Relaxed structures: In0.1875Al0.75Ga0.0625As/AlAs0.9375P0.0625 on GaAs(001)

Each layer is strained to the substrate's lattice, and an alloy is one quasirandom cell.

A superlattice of the two layers (Al42As47Ga2In4P), relaxed in r2SCAN:
96
Lattice="7.9917 0 0 0 7.9917 0 0 0 34.4434" pbc="T T T"
Al 3.999 3.992 0.72
Ga 7.988 3.988 0.745
Al 4 0.004 0.763
In 7.988 0.009 0.763
As 2.018 3.985 2.154
As 5.972 3.991 2.171
As 2.097 0.013 2.279
As 5.895 0.005 2.295
Al 2.03 2.033 3.647
Al 2.027 5.962 3.606
Al 5.96 5.962 3.642
Al 5.961 2.032 3.656
As 0.004 2.098 5.015
As 0.017 5.894 4.977
As 3.991 2.009 5.129
As 3.972 5.981 5.089
Al 0.024 4.014 6.524
Al 3.978 4.012 6.531
In 0.025 7.977 6.529
Al 3.972 7.973 6.536
As 5.989 4.097 7.895
As 2.011 3.998 7.99
As 5.895 7.891 8.01
As 2.097 0.002 8.106
Al 2.034 2.035 9.475
In 5.957 2.034 9.47
Al 2.03 5.96 9.473
Al 5.96 5.955 9.469
As 7.99 5.897 10.835
As 0.096 2.091 10.927
As 3.895 2.01 11.05
As 3.996 5.973 10.955
Ga 0.017 4.017 12.403
Al 3.981 4.014 12.431
In 0.015 7.966 12.404
Al 3.979 7.968 12.41
As 5.998 4 13.832
As 1.996 4.019 13.868
As 2.095 7.975 13.948
As 5.896 7.988 13.912
Al 2.009 2.017 15.298
Al 5.983 2.015 15.287
Al 2.005 5.979 15.332
Al 5.984 5.977 15.295
As 3.999 2.019 16.73
As 7.988 1.996 16.701
As 4.005 5.973 16.747
As 7.981 5.997 16.72
Al 3.999 0.004 18.136
Al 7.988 0.005 18.135
Al 7.988 3.991 18.136
Al 4 3.993 18.173
As 1.995 0.004 19.555
As 5.996 0.005 19.562
As 1.987 3.993 19.57
As 6.005 3.991 19.577
Al 1.991 1.996 20.99
Al 6.001 1.996 20.995
Al 1.993 5.996 20.98
Al 5.998 5.996 20.984
As 0.001 1.996 22.427
As 3.994 1.997 22.403
As 0.001 5.996 22.406
As 3.995 5.995 22.396
Al 0.001 4.007 23.837
Al 3.995 3.997 23.82
Al 0 7.981 23.838
Al 3.995 7.99 23.82
As 5.986 4.006 25.25
As 2.005 7.981 25.248
As 5.986 7.981 25.247
As 2.006 4.006 25.251
Al 1.999 1.995 26.65
Al 5.993 1.995 26.65
Al 2.039 5.996 26.688
Al 5.952 5.996 26.688
As 0 1.996 28.071
As 3.996 1.989 28.062
As 0 5.995 28.068
P 3.996 6.002 28.059
Al 3.995 4.039 29.416
Al 0 3.999 29.486
Al 3.995 7.948 29.452
Al 0 7.988 29.492
As 2.027 4.005 30.867
As 5.964 4.005 30.864
As 2.007 7.983 30.899
As 5.984 7.983 30.897
Al 2.027 2.013 32.296
Al 5.964 2.013 32.292
Al 2.017 5.979 32.314
Al 5.974 5.979 32.311
As 7.989 2.089 33.656
As 7.99 5.902 33.682
As 3.999 1.988 33.756
As 3.997 6.004 33.766
